Relaxed surfaces of IrOs (R-3m)

Miller indices refer to the conventional cell with roughly a = 2.7 Å, c = 13.2 Å. A slab's termination, or an adsorbate's site, needn't be the most stable one. Unless it was free, the lattice is the bulk crystal's, which may come from another functional.

A (0001) slab (2 Ir and 2 Os atoms), relaxed in r2SCAN with the first 2 atoms held:
4
Lattice="2.7073 0 0 -1.3537 2.3446 0 0 0 21.0464" pbc="T T F"
Ir 0 0 6.008
Os 1.354 0.782 8.162
Ir 0 1.563 10.378
Os 0 0 12.548

A (0001) slab with N added as an adsorbate (14 Ir, 1 N and 14 Os atoms), relaxed in r2SCAN with the first 14 atoms held:
29
Lattice="-1.3537 7.0338 0 -6.7683 2.3446 0 0 0 21.0464" pbc="T T F"
Ir 0 0 6.008
Ir -4.061 2.345 6.008
Ir -1.354 2.345 6.008
Ir -5.415 4.689 6.008
Ir -2.707 4.689 6.008
Ir -6.768 7.034 6.008
Ir -4.061 7.034 6.008
Os -1.354 0.782 8.162
Os -5.415 3.126 8.162
Os -2.707 3.126 8.162
Os -6.768 5.471 8.162
Os -4.061 5.471 8.162
Os -1.354 5.471 8.162
Os -5.415 7.815 8.162
Ir -2.707 1.563 10.341
Ir -6.786 3.904 10.389
Ir -4.048 3.895 10.389
Ir -1.365 3.893 10.389
Ir -5.409 6.27 10.389
Ir -2.715 6.27 10.389
Ir -6.749 8.595 10.389
Os -2.696 4.752 12.537
Os -6.828 7.013 12.537
Os -8.074 9.338 12.537
Os -4.124 2.398 12.594
Os -1.276 2.373 12.594
Os -5.414 4.69 12.571
Os -4.075 6.954 12.594
N -2.707 1.564 13.636

A (0001) slab with N added as an adsorbate (14 Ir, 1 N and 14 Os atoms), relaxed in r2SCAN with the first 14 atoms held:
29
Lattice="-1.3537 7.0338 0 -6.7683 2.3446 0 0 0 21.0464" pbc="T T F"
Ir 0 0 6.008
Ir -4.061 2.345 6.008
Ir -1.354 2.345 6.008
Ir -5.415 4.689 6.008
Ir -2.707 4.689 6.008
Ir -6.768 7.034 6.008
Ir -4.061 7.034 6.008
Os -1.354 0.782 8.162
Os -5.415 3.126 8.162
Os -2.707 3.126 8.162
Os -6.768 5.471 8.162
Os -4.061 5.471 8.162
Os -1.354 5.471 8.162
Os -5.415 7.815 8.162
Ir -2.698 1.562 10.366
Ir -6.774 3.9 10.366
Ir -4.061 3.908 10.388
Ir -1.352 3.904 10.367
Ir -5.412 6.256 10.367
Ir -2.711 6.261 10.366
Ir -6.772 8.597 10.367
Os -4.111 2.386 12.527
Os -2.719 4.625 12.527
Os -5.353 4.711 12.527
Os -6.768 7.034 12.53
Os -1.328 2.492 12.65
Os -4.201 6.983 12.65
Os -8.007 9.282 12.65
N -1.354 0.782 13.534

A (0001) slab with O added as an adsorbate (14 Ir, 1 O and 14 Os atoms), relaxed in r2SCAN with the first 14 atoms held:
29
Lattice="-1.3537 7.0338 0 -6.7683 2.3446 0 0 0 21.0464" pbc="T T F"
Ir 0 0 6.008
Ir -4.061 2.345 6.008
Ir -1.354 2.345 6.008
Ir -5.415 4.689 6.008
Ir -2.707 4.689 6.008
Ir -6.768 7.034 6.008
Ir -4.061 7.034 6.008
Os -1.354 0.782 8.162
Os -5.415 3.126 8.162
Os -2.707 3.126 8.162
Os -6.768 5.471 8.162
Os -4.061 5.471 8.162
Os -1.354 5.471 8.162
Os -5.415 7.815 8.162
Ir -2.707 1.563 10.346
Ir -6.786 3.905 10.385
Ir -4.05 3.894 10.385
Ir -1.364 3.892 10.382
Ir -5.408 6.269 10.385
Ir -2.715 6.27 10.382
Ir -6.749 8.595 10.382
Os -2.702 4.757 12.535
Os -6.83 7.004 12.535
Os -8.066 9.34 12.535
Os -4.13 2.401 12.595
Os -1.27 2.377 12.595
Os -5.415 4.689 12.563
Os -4.075 6.945 12.595
O -2.707 1.563 13.752

A (0001) slab with O added as an adsorbate (14 Ir, 1 O and 14 Os atoms), relaxed in r2SCAN with the first 14 atoms held:
29
Lattice="-1.3537 7.0338 0 -6.7683 2.3446 0 0 0 21.0464" pbc="T T F"
Ir 0 0 6.008
Ir -4.061 2.345 6.008
Ir -1.354 2.345 6.008
Ir -5.415 4.689 6.008
Ir -2.707 4.689 6.008
Ir -6.768 7.034 6.008
Ir -4.061 7.034 6.008
Os -1.354 0.782 8.162
Os -5.415 3.126 8.162
Os -2.707 3.126 8.162
Os -6.768 5.471 8.162
Os -4.061 5.471 8.162
Os -1.354 5.471 8.162
Os -5.415 7.815 8.162
Ir -2.696 1.562 10.375
Ir -6.774 3.899 10.375
Ir -4.061 3.908 10.396
Ir -1.353 3.908 10.361
Ir -5.415 6.253 10.361
Ir -2.712 6.262 10.375
Ir -6.769 8.596 10.361
Os -4.137 2.376 12.532
Os -2.697 4.608 12.532
Os -5.35 4.739 12.532
Os -6.768 7.034 12.522
Os -1.339 2.403 12.634
Os -4.119 7.017 12.634
Os -8.078 9.336 12.634
O -1.354 0.782 13.853

A (01-12) slab (4 Ir and 4 Os atoms), relaxed in r2SCAN:
8
Lattice="2.7073 0 0 0 4.7111 0 0 0 21.0154" pbc="T T F"
Ir 1.354 3.965 7.212
Os 0 1.565 7.286
Os 1.354 0.802 9.353
Ir 0 3.169 9.426
Ir 1.354 2.364 11.59
Os 0 0.02 11.662
Os 1.354 3.968 13.729
Ir 0 1.567 13.803

A (01-12) slab with N added as an adsorbate (16 Ir, 1 N and 16 Os atoms), relaxed in r2SCAN with the first 16 atoms held:
33
Lattice="5.4146 4.7111 0 -5.4146 4.7111 0 0 0 21.0154" pbc="T T F"
Os 0 1.565 6.036
Ir -4.061 3.965 5.962
Ir -1.354 3.965 5.962
Ir 1.354 3.965 5.962
Ir 4.061 3.965 5.962
Os -2.707 6.276 6.036
Os 0 6.276 6.036
Os 2.707 6.276 6.036
Os -4.061 5.513 8.103
Os -1.354 5.513 8.103
Os 1.354 5.513 8.103
Os 4.061 5.513 8.103
Ir -2.707 3.169 8.176
Ir 0 3.169 8.176
Ir 2.707 3.169 8.176
Ir 0 7.88 8.176
Ir -1.331 2.403 10.347
Ir 1.331 2.402 10.347
Os 0 4.738 10.332
Os 0 0.031 10.39
Os -2.69 4.755 10.411
Os 2.689 4.755 10.411
Ir -1.355 7.07 10.352
Ir 1.354 7.071 10.352
Ir 0 1.506 12.534
Os -1.411 3.921 12.534
Os 1.411 3.922 12.534
Os -4.044 3.965 12.479
Os 4.043 3.964 12.479
Ir -2.747 6.331 12.539
Ir 2.746 6.33 12.54
Ir 0 6.399 12.581
N 0 4.699 13.597

A (01-12) slab with N added as an adsorbate (16 Ir, 1 N and 16 Os atoms), relaxed in r2SCAN with the first 16 atoms held:
33
Lattice="5.4146 4.7111 0 -5.4146 4.7111 0 0 0 21.0154" pbc="T T F"
Os 0 1.565 6.036
Ir -4.061 3.965 5.962
Ir -1.354 3.965 5.962
Ir 1.354 3.965 5.962
Ir 4.061 3.965 5.962
Os -2.707 6.276 6.036
Os 0 6.276 6.036
Os 2.707 6.276 6.036
Os -4.061 5.513 8.103
Os -1.354 5.513 8.103
Os 1.354 5.513 8.103
Os 4.061 5.513 8.103
Ir -2.707 3.169 8.176
Ir 0 3.169 8.176
Ir 2.707 3.169 8.176
Ir 0 7.88 8.176
Ir 1.354 2.365 10.287
Ir 1.354 7.067 10.332
Os 0.019 0.044 10.418
Ir -1.332 2.366 10.355
Os 0.015 4.693 10.411
Os 2.692 4.693 10.411
Os -2.727 4.756 10.418
Ir -1.376 7.077 10.355
Os -4.061 3.89 12.473
Os -1.407 3.992 12.468
Os 4.114 3.993 12.468
Ir -0.06 1.564 12.606
Os 1.354 4.038 12.568
Ir -2.648 6.275 12.606
Ir 0.01 6.296 12.557
Ir 2.697 6.297 12.557
N 1.354 2.464 13.642

A (01-12) slab with O added as an adsorbate (16 Ir, 1 O and 16 Os atoms), relaxed in r2SCAN with the first 16 atoms held:
33
Lattice="5.4146 4.7111 0 -5.4146 4.7111 0 0 0 21.0154" pbc="T T F"
Os 0 1.565 6.036
Ir -4.061 3.965 5.962
Ir -1.354 3.965 5.962
Ir 1.354 3.965 5.962
Ir 4.061 3.965 5.962
Os -2.707 6.276 6.036
Os 0 6.276 6.036
Os 2.707 6.276 6.036
Os -4.061 5.513 8.103
Os -1.354 5.513 8.103
Os 1.354 5.513 8.103
Os 4.061 5.513 8.103
Ir -2.707 3.169 8.176
Ir 0 3.169 8.176
Ir 2.707 3.169 8.176
Ir 0 7.88 8.176
Ir -1.335 2.397 10.34
Ir 1.335 2.397 10.34
Os 0 4.736 10.343
Ir -1.351 7.077 10.345
Ir 1.351 7.077 10.345
Os 0 0.032 10.383
Os -2.687 4.756 10.415
Os 2.687 4.756 10.415
Ir 0 1.511 12.533
Os -1.417 3.93 12.536
Os 1.417 3.93 12.536
Os -4.024 3.961 12.472
Os 4.024 3.961 12.472
Ir -2.742 6.333 12.54
Ir 2.742 6.333 12.54
Ir 0 6.413 12.581
O 0 4.682 13.724

A (01-12) slab with O added as an adsorbate (16 Ir, 1 O and 16 Os atoms), relaxed in r2SCAN with the first 16 atoms held:
33
Lattice="5.4146 4.7111 0 -5.4146 4.7111 0 0 0 21.0154" pbc="T T F"
Os 0 1.565 6.036
Ir -4.061 3.965 5.962
Ir -1.354 3.965 5.962
Ir 1.354 3.965 5.962
Ir 4.061 3.965 5.962
Os -2.707 6.276 6.036
Os 0 6.276 6.036
Os 2.707 6.276 6.036
Os -4.061 5.513 8.103
Os -1.354 5.513 8.103
Os 1.354 5.513 8.103
Os 4.061 5.513 8.103
Ir -2.707 3.169 8.176
Ir 0 3.169 8.176
Ir 2.707 3.169 8.176
Ir 0 7.88 8.176
Ir -1.342 2.378 10.332
Ir 1.342 2.378 10.331
Ir -1.359 7.075 10.345
Ir 1.359 7.076 10.345
Os 0 0.031 10.392
Os -2.702 4.739 10.386
Os 0 4.715 10.42
Os 2.703 4.739 10.386
Os -4.006 3.973 12.458
Os 4.006 3.972 12.458
Ir -2.665 6.26 12.539
Ir 2.665 6.261 12.539
Ir 0 6.353 12.526
Ir 0 1.426 12.644
Os -1.421 3.994 12.566
Os 1.421 3.995 12.565
O 0 3.192 13.725

A (01-12) slab with O added as an adsorbate (16 Ir, 1 O and 16 Os atoms), relaxed in r2SCAN with the first 16 atoms held:
33
Lattice="5.4146 4.7111 0 -5.4146 4.7111 0 0 0 21.0154" pbc="T T F"
Os 0 1.565 6.036
Ir -4.061 3.965 5.962
Ir -1.354 3.965 5.962
Ir 1.354 3.965 5.962
Ir 4.061 3.965 5.962
Os -2.707 6.276 6.036
Os 0 6.276 6.036
Os 2.707 6.276 6.036
Os -4.061 5.513 8.103
Os -1.354 5.513 8.103
Os 1.354 5.513 8.103
Os 4.061 5.513 8.103
Ir -2.707 3.169 8.176
Ir 0 3.169 8.176
Ir 2.707 3.169 8.176
Ir 0 7.88 8.176
Ir -1.33 2.38 10.341
Ir 1.354 2.404 10.326
Ir -1.377 7.092 10.341
Ir 1.354 7.066 10.343
Os 0.008 0.043 10.405
Os 0.026 4.731 10.376
Os 2.681 4.731 10.376
Os -2.715 4.754 10.405
Ir -0.002 1.566 12.536
Os -4.061 3.959 12.466
Os -1.364 3.969 12.461
Os 4.071 3.969 12.461
Ir -2.705 6.277 12.536
Ir 0.014 6.318 12.527
Ir 2.694 6.318 12.527
Os 1.354 3.966 12.977
O 1.354 3.935 14.661
